Relaxed structures from a DFT study of a free-standing (010) film of 6 cation layers cut from polar orthorhombic (Pca21) ZrO2; polar axis c, in-plane lattice relaxed, with areas as cut, bare

They can include metastable forms, forms that only their symmetry keeps from distorting, and reference structures, such as a clean host or a free molecule. Many lattices were held, and may come from another functional. Learned potentials proposed many of the starting structures, and made any amorphous part.

A film (24 O and 12 Zr atoms), relaxed in r2SCAN+rVV10 with the lattice free:
36
Lattice="5.1434 -0.0004 0 -0.0004 5.2357 0 0 0 28.3" pbc="T T F"
O 4.635 0.846 6.99
O 2.064 1.765 6.99
Zr 1.134 0.341 7.997
Zr 3.705 2.27 7.997
O 5.029 3.821 8.824
O 2.457 4.026 8.825
O 2.515 1.293 9.429
O 5.087 1.317 9.429
Zr 1.2 2.842 10.269
Zr 3.771 5.005 10.27
O 3.105 3.288 11.24
O 0.533 4.558 11.24
O 3.143 0.658 12.021
O 0.571 1.953 12.021
Zr 1.235 0.181 12.981
Zr 3.807 2.43 12.981
O 5.091 3.857 13.936
O 2.52 3.99 13.936
O 5.091 1.239 14.364
O 2.52 1.372 14.364
Zr 1.235 2.799 15.318
Zr 3.807 5.048 15.318
O 3.144 3.276 16.278
O 0.572 4.571 16.279
O 3.105 0.671 17.059
O 0.533 1.94 17.059
Zr 1.201 0.225 18.03
Zr 3.772 2.387 18.03
O 2.516 3.911 18.87
O 5.088 3.935 18.87
O 5.03 1.203 19.476
O 2.459 1.408 19.475
Zr 1.135 2.959 20.303
Zr 3.706 4.888 20.302
O 4.637 3.466 21.31
O 2.066 4.382 21.31
